Relaxed surfaces of MgCu4Sc (F-43m)

Miller indices refer to the conventional cell with roughly a = 7.0 Å. A slab's termination, or an adsorbate's site, needn't be the most stable one. Unless it was free, the lattice is the bulk crystal's, which may come from another functional.

A (111) slab (16 Cu, 4 Mg and 4 Sc atoms), relaxed in r2SCAN with the first 8 atoms held:
24
Lattice="4.951 0 0 -2.4755 4.2877 0 0 0 29.5558" pbc="T T F"
Sc 0 0 13.01
Cu 2.475 1.429 13.521
Mg 0 2.858 14.021
Cu 1.242 0.717 15.535
Cu 3.708 0.717 15.535
Cu 2.475 2.853 15.535
Sc 0 2.858 17.053
Cu 0 0 17.564
Cu 0 1.41 7.554
Cu -1.254 3.583 7.554
Cu 1.254 3.583 7.554
Sc 2.475 1.429 8.932
Cu 0 2.858 9.501
Mg 0 0 9.998
Cu -1.236 2.145 11.486
Cu 1.236 2.145 11.486
Cu 0 4.286 11.486
Mg 2.475 1.429 18.017
Cu 0 1.424 19.575
Cu -1.242 3.575 19.575
Cu 1.242 3.575 19.575
Sc 2.475 1.429 20.981
Cu 0 2.858 21.601
Mg 0 0 22.171

A (111) slab (16 Cu, 4 Mg and 4 Sc atoms), relaxed in r2SCAN with the first 8 atoms held:
24
Lattice="4.951 0 0 -2.4755 4.2877 0 0 0 29.5519" pbc="T T F"
Cu 2.475 1.429 12.004
Mg 0 2.858 12.503
Cu 1.242 0.717 14.017
Cu 3.708 0.717 14.017
Cu 2.475 2.853 14.017
Sc 0 2.858 15.535
Cu 0 0 16.046
Mg 2.475 1.429 16.545
Sc 2.475 1.429 7.597
Cu 0 2.858 7.958
Mg 0 0 8.478
Cu -1.234 2.146 9.976
Cu 1.234 2.146 9.976
Cu 0 4.283 9.976
Sc 0 0 11.515
Cu 0 1.42 18.054
Cu -1.245 3.577 18.054
Cu 1.245 3.577 18.054
Sc 2.475 1.429 19.546
Cu 0 2.858 20.044
Mg 0 0 20.758
Cu 2.475 0.025 21.951
Cu 1.259 2.131 21.951
Cu 3.692 2.131 21.951

A (311) slab (20 Cu, 5 Mg and 5 Sc atoms), relaxed in r2SCAN with the first 11 atoms held:
30
Lattice="4.951 0 0 -2.4755 8.2102 0 0 0 24.6648" pbc="T T F"
Cu 2.475 5.219 10.882
Mg 2.475 0.746 11.672
Cu 1.242 3.36 11.933
Cu 3.708 3.36 11.933
Cu 2.475 7.467 11.941
Sc 0 5.971 12.2
Cu 0 1.487 12.993
Mg 2.475 5.225 13.783
Cu -1.242 7.838 14.044
Cu 1.242 7.838 14.044
Cu 0 3.735 14.052
Mg 0 0.081 7.446
Cu 0 6.631 7.797
Cu 1.189 2.621 7.851
Cu 3.762 2.621 7.851
Sc 2.475 5.215 8.05
Cu 2.475 0.725 8.73
Mg 0 4.473 9.581
Cu 2.475 3 9.85
Cu -1.238 7.081 9.819
Cu 1.238 7.081 9.819
Sc 0 1.471 10.094
Sc 2.475 2.206 14.35
Cu 0 5.995 15.139
Cu 2.475 0.028 16.147
Mg 0 1.579 16.072
Cu 1.258 4.151 16.087
Cu 3.693 4.151 16.087
Sc 2.475 6.692 16.327
Cu 2.475 2.256 16.968

A (100) slab (32 Cu, 8 Mg and 8 Sc atoms), relaxed in r2SCAN:
48
Lattice="7.0017 0 0 0 7.0017 0 0 0 28.9034" pbc="T T F"
Mg 0 0 7.561
Cu 4.443 0.756 8.417
Cu 6.246 2.559 8.417
Cu 0.756 4.443 8.417
Cu 2.559 6.246 8.417
Sc 1.871 1.871 9.182
Sc 5.131 5.131 9.182
Cu 6.133 0.869 10.115
Cu 4.382 2.619 10.056
Cu 2.619 4.382 10.056
Cu 0.869 6.133 10.115
Mg 3.501 0 10.959
Mg 0 3.501 10.959
Cu 0.891 0.891 11.822
Cu 2.622 2.622 11.823
Cu 4.38 4.38 11.823
Cu 6.111 6.111 11.822
Sc 5.255 1.747 12.71
Sc 1.747 5.255 12.71
Cu 2.623 0.884 13.578
Cu 0.884 2.623 13.578
Cu 6.118 4.379 13.578
Cu 4.379 6.118 13.578
Mg 0 0 14.453
Mg 3.501 3.501 14.45
Cu 4.384 0.878 15.325
Cu 6.124 2.617 15.325
Cu 0.878 4.384 15.325
Cu 2.617 6.124 15.325
Sc 1.754 1.754 16.193
Sc 5.247 5.247 16.193
Cu 6.122 0.879 17.081
Cu 4.392 2.61 17.081
Cu 2.61 4.392 17.081
Cu 0.879 6.122 17.081
Mg 3.501 0 17.945
Mg 0 3.501 17.945
Cu 0.881 0.881 18.847
Cu 2.632 2.632 18.788
Cu 4.369 4.369 18.788
Cu 6.12 6.12 18.847
Sc 5.372 1.63 19.722
Sc 1.63 5.372 19.722
Cu 2.745 0.942 20.487
Cu 0.942 2.745 20.487
Cu 6.06 4.257 20.487
Cu 4.257 6.06 20.487
Mg 3.501 3.501 21.342

A (110) slab (20 Cu, 5 Mg and 5 Sc atoms), relaxed in r2SCAN:
30
Lattice="4.951 0 0 0 7.0017 0 0 0 27.2869" pbc="T T F"
Cu 0 2.477 7.654
Mg 0 6.875 8.515
Sc 2.475 1.781 8.785
Cu 1.245 4.372 8.79
Cu 3.706 4.372 8.79
Cu 2.475 6.193 9.808
Cu 0 2.629 9.991
Sc 0 5.339 11.126
Cu 1.242 0.891 11.173
Cu 3.709 0.891 11.173
Mg 2.475 3.544 11.211
Cu 0 2.623 12.409
Cu 2.475 6.12 12.388
Mg 0 0.004 13.643
Sc 2.475 1.756 13.643
Cu 1.232 4.399 13.643
Cu 3.719 4.399 13.643
Cu 0 2.623 14.878
Cu 2.475 6.12 14.899
Cu 1.242 0.891 16.114
Cu 3.709 0.891 16.114
Mg 2.475 3.544 16.076
Sc 0 5.339 16.16
Cu 0 2.629 17.296
Cu 2.475 6.193 17.479
Sc 2.475 1.781 18.502
Cu 1.245 4.372 18.497
Cu 3.706 4.372 18.497
Mg 0 6.875 18.772
Cu 0 2.477 19.633

A (331) slab (28 Cu, 7 Mg and 7 Sc atoms), relaxed in r2SCAN with the first 16 atoms held:
42
Lattice="4.951 0 0 2.4755 10.7904 0 0 0 25.9472" pbc="T T F"
Mg 2.475 3.975 10.867
Cu 1.233 1.423 11.469
Cu 3.718 1.423 11.469
Cu 2.475 6.813 11.475
Sc 2.475 9.655 12.072
Cu 4.951 3.403 12.269
Mg 4.951 7.951 12.474
Cu 1.242 5.398 13.075
Cu 3.708 5.398 13.075
Cu 4.951 10.788 13.081
Sc 2.475 2.84 13.678
Cu 2.475 7.379 13.875
Mg 4.951 1.136 14.08
Cu 4.951 3.973 14.688
Cu 3.718 9.374 14.681
Cu 6.184 9.374 14.681
Cu 4.951 2.178 7.641
Mg 4.951 6.824 7.797
Cu 1.232 4.278 8.344
Cu 3.719 4.278 8.344
Cu 4.951 9.702 8.349
Sc 2.475 1.698 8.913
Cu 2.475 6.222 9.062
Mg 2.475 10.61 9.067
Cu 4.951 2.813 9.898
Cu 3.717 8.216 9.861
Cu 6.185 8.216 9.861
Sc 4.951 5.683 10.496
Cu 4.951 10.217 10.669
Sc 4.951 6.877 15.294
Cu 2.475 0.554 15.436
Mg 2.475 5.113 15.616
Cu 1.226 2.539 16.264
Cu 3.725 2.539 16.264
Cu 2.475 8.055 16.379
Sc 4.951 0.07 16.87
Cu 4.951 4.458 17.122
Mg 4.951 8.989 17.484
Cu 3.706 6.434 17.696
Cu 6.196 6.434 17.696
Cu 2.475 0.992 17.773
Sc 2.475 3.84 18.245

A (211) slab (32 Cu, 8 Mg and 8 Sc atoms), relaxed in r2SCAN with the first 18 atoms held:
48
Lattice="4.951 0 0 0 12.1273 0 0 0 25.6274" pbc="T T F"
Mg 0 0 11.026
Cu 0 4.542 11.026
Sc 0 9.095 11.026
Cu 2.475 10.613 11.031
Cu 1.233 2.528 11.738
Cu 3.718 2.528 11.738
Cu 2.475 0.499 12.455
Sc 2.475 5.053 12.455
Cu 0 6.571 12.46
Mg 2.475 8.085 12.455
Cu 1.242 10.613 13.167
Cu 3.708 10.613 13.167
Sc 0 1.011 13.884
Cu 2.475 2.528 13.89
Mg 0 4.042 13.884
Cu 0 8.584 13.884
Cu 1.233 6.571 14.596
Cu 3.718 6.571 14.596
Cu 1.276 2.545 7.614
Cu 3.675 2.545 7.614
Sc 0 5.055 8.248
Cu 2.475 6.48 8.243
Mg 0 8.185 8.16
Cu 0 0.511 8.281
Cu 1.206 10.617 8.939
Cu 3.745 10.617 8.939
Sc 2.475 0.973 9.585
Cu 0 2.548 9.634
Mg 2.475 4.035 9.622
Cu 2.475 8.595 9.552
Cu 1.236 6.573 10.306
Cu 3.715 6.573 10.306
Cu 2.475 4.538 15.306
Sc 2.475 9.066 15.335
Cu 0 10.637 15.297
Mg 2.475 12.115 15.277
Cu 1.25 2.505 16.01
Cu 3.701 2.505 16.01
Sc 0 5.02 16.648
Cu 0 0.514 16.808
Cu 2.475 6.509 16.789
Mg 0 8.127 16.929
Cu 1.259 10.651 17.384
Cu 3.692 10.651 17.384
Cu 2.475 8.612 17.909
Sc 2.475 0.996 18.066
Cu 0 2.649 18.108
Mg 2.475 4.08 18.225

A (210) slab (28 Cu, 7 Mg and 7 Sc atoms), relaxed in r2SCAN with the first 16 atoms held:
42
Lattice="7.0017 0 0 -3.5009 7.8281 0 0 0 25.8654" pbc="T T F"
Mg 3.501 3.131 10.974
Cu 6.123 1.953 11.367
Cu -2.622 5.87 11.361
Sc 1.75 0.783 11.757
Cu 2.622 7.441 12.147
Cu 0.879 3.524 12.153
Mg 0 6.263 12.54
Cu 4.379 1.173 12.927
Cu 2.622 5.084 12.933
Sc -1.75 3.914 13.323
Cu 2.622 2.744 13.713
Cu -2.622 6.655 13.719
Mg 0 1.566 14.105
Cu 2.622 0.387 14.498
Cu 0.879 4.304 14.492
Sc 1.75 7.045 14.888
Cu 2.539 5.79 7.705
Mg 0.002 4.852 7.933
Cu 2.619 3.515 8.406
Cu 0.994 7.445 8.376
Sc 5.211 2.319 8.758
Cu 4.434 5.009 9.011
Cu 2.659 1.196 9.117
Mg -3.313 7.78 9.201
Cu 0.813 2.649 9.715
Cu -0.868 6.659 9.834
Sc 1.798 5.518 10.212
Cu 4.388 0.405 10.629
Cu -0.852 4.297 10.579
Cu -0.883 5.863 15.243
Cu 4.391 1.941 15.267
Mg 3.484 4.674 15.645
Cu -2.598 7.428 16.016
Cu -0.827 3.514 16.096
Sc 1.718 2.359 16.475
Cu 0.893 5.165 16.818
Cu 6.153 1.183 16.864
Mg 3.674 0.078 17.436
Cu 4.327 2.809 17.475
Cu 2.674 6.584 17.475
Sc -1.65 5.445 17.819
Cu 1.064 0.258 18.252
